Relaxed structures from a DFT study of Si(CH3)3(OC(CH3)(CHC(CH3)(O))) adsorbed on Ir(111)

They can include metastable forms and reference structures, such as a clean host or a free molecule. Learned potentials proposed many of the starting structures, and made any amorphous part.

A slab (C8H16Ir150O2Si), relaxed in rev-vdW-DF2 with the first 100 atoms held:
177
Lattice="13.643 0 0 -6.8215 11.8152 0 0 0 30" pbc="T T F"
Ir 1.364 0.788 6
Ir 4.093 0.788 6
Ir 6.821 0.788 6
Ir 9.55 0.788 6
Ir 12.279 0.788 6
Ir 0 3.151 6
Ir 2.729 3.151 6
Ir 5.457 3.151 6
Ir 8.186 3.151 6
Ir 10.914 3.151 6
Ir -1.364 5.514 6
Ir 1.364 5.514 6
Ir 4.093 5.514 6
Ir 6.822 5.514 6
Ir 9.55 5.514 6
Ir -2.729 7.877 6
Ir 0 7.877 6
Ir 2.729 7.877 6
Ir 5.457 7.877 6
Ir 8.186 7.877 6
Ir -4.093 10.24 6
Ir -1.364 10.24 6
Ir 1.364 10.24 6
Ir 4.093 10.24 6
Ir 6.822 10.24 6
Ir 0 0 8.228
Ir 2.729 0 8.228
Ir 5.457 0 8.228
Ir 8.186 0 8.228
Ir 10.914 0 8.228
Ir -1.364 2.363 8.228
Ir 1.364 2.363 8.228
Ir 4.093 2.363 8.228
Ir 6.822 2.363 8.228
Ir 9.55 2.363 8.228
Ir -2.729 4.726 8.228
Ir 0 4.726 8.228
Ir 2.729 4.726 8.228
Ir 5.457 4.726 8.228
Ir 8.186 4.726 8.228
Ir -4.093 7.089 8.228
Ir -1.364 7.089 8.228
Ir 1.364 7.089 8.228
Ir 4.093 7.089 8.228
Ir 6.821 7.089 8.228
Ir -5.457 9.452 8.228
Ir -2.729 9.452 8.228
Ir 0 9.452 8.228
Ir 2.729 9.452 8.228
Ir 5.457 9.452 8.228
Ir 0 1.575 10.456
Ir 2.729 1.575 10.456
Ir 5.457 1.575 10.456
Ir 8.186 1.575 10.456
Ir 10.914 1.575 10.456
Ir -1.364 3.938 10.456
Ir 1.364 3.938 10.456
Ir 4.093 3.938 10.456
Ir 6.822 3.938 10.456
Ir 9.55 3.938 10.456
Ir -2.729 6.301 10.456
Ir 0 6.301 10.456
Ir 2.729 6.301 10.456
Ir 5.457 6.301 10.456
Ir 8.186 6.301 10.456
Ir -4.093 8.665 10.456
Ir -1.364 8.665 10.456
Ir 1.364 8.665 10.456
Ir 4.093 8.665 10.456
Ir 6.821 8.665 10.456
Ir -5.457 11.027 10.456
Ir -2.729 11.027 10.456
Ir 0 11.027 10.456
Ir 2.729 11.027 10.456
Ir 5.457 11.027 10.456
Ir 1.364 0.788 12.684
Ir 4.093 0.788 12.684
Ir 6.821 0.788 12.684
Ir 9.55 0.788 12.684
Ir 12.279 0.788 12.684
Ir 0 3.151 12.684
Ir 2.729 3.151 12.684
Ir 5.457 3.151 12.684
Ir 8.186 3.151 12.684
Ir 10.914 3.151 12.684
Ir -1.364 5.514 12.684
Ir 1.364 5.514 12.684
Ir 4.093 5.514 12.684
Ir 6.822 5.514 12.684
Ir 9.55 5.514 12.684
Ir -2.729 7.877 12.684
Ir 0 7.877 12.684
Ir 2.729 7.877 12.684
Ir 5.457 7.877 12.684
Ir 8.186 7.877 12.684
Ir -4.093 10.24 12.684
Ir -1.364 10.24 12.684
Ir 1.364 10.24 12.684
Ir 4.093 10.24 12.684
Ir 6.822 10.24 12.684
Ir 0.006 0.003 14.898
Ir 2.73 0.014 14.928
Ir 5.455 0.004 14.902
Ir 8.186 0 14.899
Ir 10.916 0.001 14.898
Ir -1.361 2.368 14.892
Ir 1.373 2.366 14.922
Ir 4.083 2.366 14.93
Ir 6.817 2.366 14.899
Ir 9.55 2.365 14.9
Ir -2.723 4.726 14.902
Ir 0.012 4.718 14.922
Ir 2.728 4.714 14.917
Ir 5.445 4.717 14.91
Ir 8.184 4.726 14.901
Ir -4.087 7.086 14.898
Ir -1.355 7.083 14.899
Ir 1.387 7.071 14.945
Ir 4.091 7.081 14.91
Ir 6.822 7.086 14.897
Ir 0.003 9.45 14.897
Ir -5.451 9.451 14.89
Ir -2.726 9.451 14.896
Ir 2.731 9.451 14.897
Ir 5.463 9.453 14.894
Ir 2.749 1.54 17.135
Ir -0.043 1.558 17.068
Ir 5.482 1.578 17.083
Ir 8.186 1.578 17.086
Ir 10.909 1.576 17.084
Ir -1.386 3.938 17.086
Ir 6.827 3.936 17.084
Ir 9.544 3.94 17.089
Ir -2.729 6.302 17.087
Ir -0.021 6.308 17.087
Ir 5.495 6.317 17.07
Ir 8.194 6.306 17.083
Ir 2.738 6.354 17.134
Ir -4.091 8.664 17.083
Ir -1.365 8.662 17.087
Ir 1.345 8.69 17.078
Ir 4.111 8.692 17.073
Ir 6.827 8.668 17.085
Ir -5.468 11.004 17.075
Ir -2.713 11.002 17.079
Ir 0 11.036 17.088
Ir 2.727 11.035 17.08
Ir 5.457 11.028 17.086
Ir 1.336 3.92 17.173
Ir 4.08 3.983 17.192
O 2.438 1.509 19.229
C 1.96 3.854 19.232
C 3.406 4.377 19.162
O 3.248 5.837 19.268
C 1.802 2.489 19.72
H 3.231 9.077 19.711
H 1.321 4.547 19.795
H 1.595 8.386 19.861
H 4.528 2.756 20.021
H 5.38 4.309 20.043
C 4.399 3.835 20.178
C 2.582 8.457 20.349
H 5.72 7.236 20.358
H -0.116 2.611 20.624
Si 3.315 6.788 20.715
C 0.883 2.213 20.868
H 0.816 1.137 21.062
H 4.059 3.992 21.217
C 5.101 6.972 21.232
H 2.447 8.989 21.306
H 1.19 5.956 21.717
H 5.524 6.069 21.692
H 1.228 2.745 21.77
C 2.245 5.982 22.032
H 5.185 7.796 21.959
H 2.548 4.967 22.319
H 2.298 6.608 22.938

A slab (C8H16Ir150O2Si), relaxed in rev-vdW-DF2 with the first 100 atoms held:
177
Lattice="13.643 0 0 -6.8215 11.8152 0 0 0 30" pbc="T T F"
Ir 1.364 0.788 6
Ir 4.093 0.788 6
Ir 6.821 0.788 6
Ir 9.55 0.788 6
Ir 12.279 0.788 6
Ir 0 3.151 6
Ir 2.729 3.151 6
Ir 5.457 3.151 6
Ir 8.186 3.151 6
Ir 10.914 3.151 6
Ir -1.364 5.514 6
Ir 1.364 5.514 6
Ir 4.093 5.514 6
Ir 6.822 5.514 6
Ir 9.55 5.514 6
Ir -2.729 7.877 6
Ir 0 7.877 6
Ir 2.729 7.877 6
Ir 5.457 7.877 6
Ir 8.186 7.877 6
Ir -4.093 10.24 6
Ir -1.364 10.24 6
Ir 1.364 10.24 6
Ir 4.093 10.24 6
Ir 6.822 10.24 6
Ir 0 0 8.228
Ir 2.729 0 8.228
Ir 5.457 0 8.228
Ir 8.186 0 8.228
Ir 10.914 0 8.228
Ir -1.364 2.363 8.228
Ir 1.364 2.363 8.228
Ir 4.093 2.363 8.228
Ir 6.822 2.363 8.228
Ir 9.55 2.363 8.228
Ir -2.729 4.726 8.228
Ir 0 4.726 8.228
Ir 2.729 4.726 8.228
Ir 5.457 4.726 8.228
Ir 8.186 4.726 8.228
Ir -4.093 7.089 8.228
Ir -1.364 7.089 8.228
Ir 1.364 7.089 8.228
Ir 4.093 7.089 8.228
Ir 6.821 7.089 8.228
Ir -5.457 9.452 8.228
Ir -2.729 9.452 8.228
Ir 0 9.452 8.228
Ir 2.729 9.452 8.228
Ir 5.457 9.452 8.228
Ir 0 1.575 10.456
Ir 2.729 1.575 10.456
Ir 5.457 1.575 10.456
Ir 8.186 1.575 10.456
Ir 10.914 1.575 10.456
Ir -1.364 3.938 10.456
Ir 1.364 3.938 10.456
Ir 4.093 3.938 10.456
Ir 6.822 3.938 10.456
Ir 9.55 3.938 10.456
Ir -2.729 6.301 10.456
Ir 0 6.301 10.456
Ir 2.729 6.301 10.456
Ir 5.457 6.301 10.456
Ir 8.186 6.301 10.456
Ir -4.093 8.665 10.456
Ir -1.364 8.665 10.456
Ir 1.364 8.665 10.456
Ir 4.093 8.665 10.456
Ir 6.821 8.665 10.456
Ir -5.457 11.027 10.456
Ir -2.729 11.027 10.456
Ir 0 11.027 10.456
Ir 2.729 11.027 10.456
Ir 5.457 11.027 10.456
Ir 1.364 0.788 12.684
Ir 4.093 0.788 12.684
Ir 6.821 0.788 12.684
Ir 9.55 0.788 12.684
Ir 12.279 0.788 12.684
Ir 0 3.151 12.684
Ir 2.729 3.151 12.684
Ir 5.457 3.151 12.684
Ir 8.186 3.151 12.684
Ir 10.914 3.151 12.684
Ir -1.364 5.514 12.684
Ir 1.364 5.514 12.684
Ir 4.093 5.514 12.684
Ir 6.822 5.514 12.684
Ir 9.55 5.514 12.684
Ir -2.729 7.877 12.684
Ir 0 7.877 12.684
Ir 2.729 7.877 12.684
Ir 5.457 7.877 12.684
Ir 8.186 7.877 12.684
Ir -4.093 10.24 12.684
Ir -1.364 10.24 12.684
Ir 1.364 10.24 12.684
Ir 4.093 10.24 12.684
Ir 6.822 10.24 12.684
Ir 0.002 -0.001 14.897
Ir 2.736 0.024 14.943
Ir 5.459 0.012 14.923
Ir -1.366 2.364 14.893
Ir 1.375 2.362 14.912
Ir 4.105 2.364 14.917
Ir 6.816 2.365 14.922
Ir 9.545 2.363 14.899
Ir -2.729 4.729 14.891
Ir 0.004 4.726 14.896
Ir 2.745 4.718 14.909
Ir 5.462 4.712 14.932
Ir 8.174 4.718 14.928
Ir -4.092 7.088 14.897
Ir -1.362 7.092 14.898
Ir 1.367 7.084 14.901
Ir 4.095 7.08 14.9
Ir 6.821 7.082 14.901
Ir 2.729 9.446 14.899
Ir 5.458 9.448 14.9
Ir -5.455 9.452 14.897
Ir -2.728 9.46 14.9
Ir -0.001 9.453 14.903
Ir 1.361 11.812 14.892
Ir 4.093 11.812 14.899
Ir 8.219 1.544 17.067
Ir -0.031 1.575 17.071
Ir 2.68 1.555 17.133
Ir 10.915 1.577 17.086
Ir -1.37 3.942 17.084
Ir 9.575 3.938 17.074
Ir 1.335 3.966 17.067
Ir 6.843 3.977 17.136
Ir -2.728 6.302 17.083
Ir -0.007 6.305 17.084
Ir 2.727 6.306 17.084
Ir 5.445 6.323 17.085
Ir 8.2 6.328 17.082
Ir -4.091 8.665 17.088
Ir -1.365 8.662 17.086
Ir 1.367 8.658 17.089
Ir 4.091 8.662 17.086
Ir 6.814 8.66 17.088
Ir -5.471 10.998 17.079
Ir -2.724 11.005 17.09
Ir 0.013 11.008 17.085
Ir 2.731 11.021 17.084
Ir 5.453 11.021 17.08
Ir 5.485 1.56 17.177
Ir 4.06 3.901 17.186
C 5.228 2.133 19.234
C 4.057 3.128 19.16
O 7.026 3.714 19.229
O 2.869 2.265 19.27
H 0.052 0.668 19.705
C 6.493 2.674 19.718
H 4.944 1.236 19.799
H -5.369 11.394 19.876
H 3.138 4.879 20.039
H 4.909 4.908 20.015
C 4.036 4.261 20.174
H 0.437 3.746 20.338
C 0.905 0.41 20.352
H 7.338 0.947 20.621
Si 1.999 1.868 20.715
C 7.192 2.012 20.864
H 8.162 2.485 21.054
C 0.961 3.338 21.218
H 4.069 3.891 21.214
H 0.498 0.042 21.31
H 3.764 0.432 21.731
H 1.537 4.15 21.683
H 6.563 2.052 21.768
H 0.194 3.01 21.938
C 3.221 1.339 22.04
H 3.955 2.103 22.327
H 2.646 1.08 22.945

A slab (C8H16Ir150O2Si), relaxed in rev-vdW-DF2 with the first 100 atoms held:
177
Lattice="13.643 0 0 -6.8215 11.8152 0 0 0 30" pbc="T T F"
Ir 1.364 0.788 6
Ir 4.093 0.788 6
Ir 6.821 0.788 6
Ir 9.55 0.788 6
Ir 12.279 0.788 6
Ir 0 3.151 6
Ir 2.729 3.151 6
Ir 5.457 3.151 6
Ir 8.186 3.151 6
Ir 10.914 3.151 6
Ir -1.364 5.514 6
Ir 1.364 5.514 6
Ir 4.093 5.514 6
Ir 6.822 5.514 6
Ir 9.55 5.514 6
Ir -2.729 7.877 6
Ir 0 7.877 6
Ir 2.729 7.877 6
Ir 5.457 7.877 6
Ir 8.186 7.877 6
Ir -4.093 10.24 6
Ir -1.364 10.24 6
Ir 1.364 10.24 6
Ir 4.093 10.24 6
Ir 6.822 10.24 6
Ir 0 0 8.228
Ir 2.729 0 8.228
Ir 5.457 0 8.228
Ir 8.186 0 8.228
Ir 10.914 0 8.228
Ir -1.364 2.363 8.228
Ir 1.364 2.363 8.228
Ir 4.093 2.363 8.228
Ir 6.822 2.363 8.228
Ir 9.55 2.363 8.228
Ir -2.729 4.726 8.228
Ir 0 4.726 8.228
Ir 2.729 4.726 8.228
Ir 5.457 4.726 8.228
Ir 8.186 4.726 8.228
Ir -4.093 7.089 8.228
Ir -1.364 7.089 8.228
Ir 1.364 7.089 8.228
Ir 4.093 7.089 8.228
Ir 6.821 7.089 8.228
Ir -5.457 9.452 8.228
Ir -2.729 9.452 8.228
Ir 0 9.452 8.228
Ir 2.729 9.452 8.228
Ir 5.457 9.452 8.228
Ir 0 1.575 10.456
Ir 2.729 1.575 10.456
Ir 5.457 1.575 10.456
Ir 8.186 1.575 10.456
Ir 10.914 1.575 10.456
Ir -1.364 3.938 10.456
Ir 1.364 3.938 10.456
Ir 4.093 3.938 10.456
Ir 6.822 3.938 10.456
Ir 9.55 3.938 10.456
Ir -2.729 6.301 10.456
Ir 0 6.301 10.456
Ir 2.729 6.301 10.456
Ir 5.457 6.301 10.456
Ir 8.186 6.301 10.456
Ir -4.093 8.665 10.456
Ir -1.364 8.665 10.456
Ir 1.364 8.665 10.456
Ir 4.093 8.665 10.456
Ir 6.821 8.665 10.456
Ir -5.457 11.027 10.456
Ir -2.729 11.027 10.456
Ir 0 11.027 10.456
Ir 2.729 11.027 10.456
Ir 5.457 11.027 10.456
Ir 1.364 0.788 12.684
Ir 4.093 0.788 12.684
Ir 6.821 0.788 12.684
Ir 9.55 0.788 12.684
Ir 12.279 0.788 12.684
Ir 0 3.151 12.684
Ir 2.729 3.151 12.684
Ir 5.457 3.151 12.684
Ir 8.186 3.151 12.684
Ir 10.914 3.151 12.684
Ir -1.364 5.514 12.684
Ir 1.364 5.514 12.684
Ir 4.093 5.514 12.684
Ir 6.822 5.514 12.684
Ir 9.55 5.514 12.684
Ir -2.729 7.877 12.684
Ir 0 7.877 12.684
Ir 2.729 7.877 12.684
Ir 5.457 7.877 12.684
Ir 8.186 7.877 12.684
Ir -4.093 10.24 12.684
Ir -1.364 10.24 12.684
Ir 1.364 10.24 12.684
Ir 4.093 10.24 12.684
Ir 6.822 10.24 12.684
Ir 0.003 0.001 14.899
Ir 2.732 0.001 14.9
Ir 5.463 0.003 14.901
Ir 8.187 0.015 14.928
Ir 10.912 0.004 14.9
Ir -1.363 2.367 14.892
Ir 1.37 2.365 14.899
Ir 4.102 2.366 14.9
Ir 6.835 2.368 14.932
Ir 9.545 2.367 14.922
Ir -0.001 4.726 14.902
Ir 2.735 4.726 14.9
Ir 5.472 4.716 14.908
Ir 8.192 4.715 14.918
Ir 10.905 4.717 14.921
Ir -1.37 7.085 14.899
Ir 1.363 7.086 14.898
Ir 4.096 7.085 14.896
Ir 6.828 7.081 14.913
Ir 9.534 7.071 14.942
Ir -2.727 9.45 14.897
Ir -5.456 9.451 14.898
Ir 0.001 9.453 14.895
Ir 2.725 9.452 14.89
Ir 5.456 9.453 14.894
Ir 8.161 1.538 17.135
Ir 0.008 1.576 17.084
Ir 2.729 1.579 17.086
Ir 5.433 1.575 17.085
Ir 10.958 1.561 17.067
Ir -1.34 3.937 17.085
Ir 1.372 3.939 17.089
Ir 4.089 3.937 17.084
Ir -2.704 6.306 17.085
Ir 0.002 6.304 17.086
Ir 2.722 6.306 17.084
Ir 5.417 6.311 17.066
Ir 8.177 6.35 17.133
Ir -4.08 8.694 17.082
Ir -1.363 8.661 17.086
Ir 1.364 8.664 17.083
Ir 4.086 8.666 17.081
Ir 6.812 8.693 17.075
Ir -5.455 11.033 17.084
Ir -2.727 11.037 17.089
Ir -0.017 11.002 17.081
Ir 2.741 11.006 17.075
Ir 5.455 11.027 17.085
Ir 9.581 3.922 17.18
Ir 6.84 3.989 17.191
O 8.465 1.513 19.23
C 8.96 3.856 19.24
C 7.517 4.383 19.166
O 7.668 5.844 19.263
H -4.016 8.453 19.637
C 9.112 2.486 19.719
H 6.582 8.782 19.726
H 9.602 4.541 19.812
H 6.27 2.809 19.944
H 5.59 4.436 20.139
C 6.521 3.851 20.183
H -3.226 6.981 20.235
C -4.032 7.702 20.446
Si 7.939 6.892 20.62
H 5.564 7.636 20.626
C 6.548 8.129 20.617
H 11.01 2.662 20.669
C 10.03 2.198 20.866
H 10.149 1.118 21.006
H 6.922 3.878 21.209
H -3.786 8.225 21.385
H 6.623 8.778 21.505
H 9.634 2.655 21.788
H 8.644 5.096 22.249
C 7.94 5.941 22.239
H 6.947 5.58 22.535
H 8.278 6.652 23.011

A slab (C8H16Ir150O2Si), relaxed in rev-vdW-DF2 with the first 100 atoms held:
177
Lattice="13.643 0 0 -6.8215 11.8152 0 0 0 30" pbc="T T F"
Ir 1.364 0.788 6
Ir 4.093 0.788 6
Ir 6.821 0.788 6
Ir 9.55 0.788 6
Ir 12.279 0.788 6
Ir 0 3.151 6
Ir 2.729 3.151 6
Ir 5.457 3.151 6
Ir 8.186 3.151 6
Ir 10.914 3.151 6
Ir -1.364 5.514 6
Ir 1.364 5.514 6
Ir 4.093 5.514 6
Ir 6.822 5.514 6
Ir 9.55 5.514 6
Ir -2.729 7.877 6
Ir 0 7.877 6
Ir 2.729 7.877 6
Ir 5.457 7.877 6
Ir 8.186 7.877 6
Ir -4.093 10.24 6
Ir -1.364 10.24 6
Ir 1.364 10.24 6
Ir 4.093 10.24 6
Ir 6.822 10.24 6
Ir 0 0 8.228
Ir 2.729 0 8.228
Ir 5.457 0 8.228
Ir 8.186 0 8.228
Ir 10.914 0 8.228
Ir -1.364 2.363 8.228
Ir 1.364 2.363 8.228
Ir 4.093 2.363 8.228
Ir 6.822 2.363 8.228
Ir 9.55 2.363 8.228
Ir -2.729 4.726 8.228
Ir 0 4.726 8.228
Ir 2.729 4.726 8.228
Ir 5.457 4.726 8.228
Ir 8.186 4.726 8.228
Ir -4.093 7.089 8.228
Ir -1.364 7.089 8.228
Ir 1.364 7.089 8.228
Ir 4.093 7.089 8.228
Ir 6.821 7.089 8.228
Ir -5.457 9.452 8.228
Ir -2.729 9.452 8.228
Ir 0 9.452 8.228
Ir 2.729 9.452 8.228
Ir 5.457 9.452 8.228
Ir 0 1.575 10.456
Ir 2.729 1.575 10.456
Ir 5.457 1.575 10.456
Ir 8.186 1.575 10.456
Ir 10.914 1.575 10.456
Ir -1.364 3.938 10.456
Ir 1.364 3.938 10.456
Ir 4.093 3.938 10.456
Ir 6.822 3.938 10.456
Ir 9.55 3.938 10.456
Ir -2.729 6.301 10.456
Ir 0 6.301 10.456
Ir 2.729 6.301 10.456
Ir 5.457 6.301 10.456
Ir 8.186 6.301 10.456
Ir -4.093 8.665 10.456
Ir -1.364 8.665 10.456
Ir 1.364 8.665 10.456
Ir 4.093 8.665 10.456
Ir 6.821 8.665 10.456
Ir -5.457 11.027 10.456
Ir -2.729 11.027 10.456
Ir 0 11.027 10.456
Ir 2.729 11.027 10.456
Ir 5.457 11.027 10.456
Ir 1.364 0.788 12.684
Ir 4.093 0.788 12.684
Ir 6.821 0.788 12.684
Ir 9.55 0.788 12.684
Ir 12.279 0.788 12.684
Ir 0 3.151 12.684
Ir 2.729 3.151 12.684
Ir 5.457 3.151 12.684
Ir 8.186 3.151 12.684
Ir 10.914 3.151 12.684
Ir -1.364 5.514 12.684
Ir 1.364 5.514 12.684
Ir 4.093 5.514 12.684
Ir 6.822 5.514 12.684
Ir 9.55 5.514 12.684
Ir -2.729 7.877 12.684
Ir 0 7.877 12.684
Ir 2.729 7.877 12.684
Ir 5.457 7.877 12.684
Ir 8.186 7.877 12.684
Ir -4.093 10.24 12.684
Ir -1.364 10.24 12.684
Ir 1.364 10.24 12.684
Ir 4.093 10.24 12.684
Ir 6.822 10.24 12.684
Ir 0.003 0.001 14.899
Ir 2.732 0.001 14.901
Ir 5.463 0.004 14.901
Ir 8.187 0.014 14.928
Ir 10.912 0.004 14.9
Ir -1.363 2.367 14.891
Ir 1.37 2.365 14.899
Ir 4.102 2.366 14.9
Ir 6.835 2.368 14.933
Ir 9.545 2.366 14.922
Ir -0.001 4.726 14.902
Ir 2.735 4.726 14.9
Ir 5.472 4.716 14.908
Ir 8.192 4.715 14.918
Ir 10.905 4.717 14.921
Ir -1.37 7.085 14.899
Ir 1.363 7.086 14.898
Ir 4.096 7.086 14.896
Ir 6.828 7.081 14.914
Ir 9.535 7.071 14.941
Ir -2.728 9.45 14.897
Ir -5.456 9.451 14.898
Ir 0.001 9.452 14.895
Ir 2.725 9.452 14.89
Ir 5.456 9.453 14.893
Ir 8.161 1.538 17.134
Ir 0.008 1.576 17.083
Ir 2.729 1.579 17.087
Ir 5.433 1.575 17.085
Ir 10.958 1.561 17.068
Ir -1.34 3.937 17.085
Ir 1.373 3.939 17.089
Ir 4.09 3.937 17.085
Ir -2.704 6.306 17.086
Ir 0.002 6.304 17.086
Ir 2.722 6.305 17.084
Ir 5.418 6.311 17.066
Ir 8.177 6.351 17.133
Ir -4.079 8.694 17.081
Ir -1.363 8.661 17.086
Ir 1.364 8.664 17.083
Ir 4.087 8.667 17.081
Ir 6.81 8.693 17.075
Ir -5.456 11.033 17.084
Ir -2.727 11.038 17.088
Ir -0.017 11.001 17.081
Ir 2.741 11.006 17.075
Ir 5.456 11.027 17.086
Ir 9.582 3.92 17.178
Ir 6.841 3.99 17.194
O 8.461 1.51 19.229
C 8.966 3.85 19.238
C 7.527 4.386 19.166
O 7.698 5.845 19.262
H -4.332 8.647 19.581
C 9.11 2.48 19.721
H 9.613 4.533 19.809
H 6.231 8.593 19.833
H 6.28 2.821 19.96
H 5.597 4.447 20.134
C 6.529 3.866 20.188
H -3.347 7.299 20.201
C -4.235 7.918 20.406
Si 7.866 6.896 20.633
H 11.008 2.638 20.671
C 6.323 7.935 20.714
H 5.416 7.312 20.756
C 10.021 2.189 20.872
H 10.125 1.109 21.022
H 6.928 3.905 21.214
H -4.047 8.494 21.328
H 6.346 8.575 21.611
H 9.631 2.661 21.789
H 8.842 5.126 22.144
C 8.084 5.919 22.223
H 7.151 5.481 22.602
H 8.445 6.635 22.98
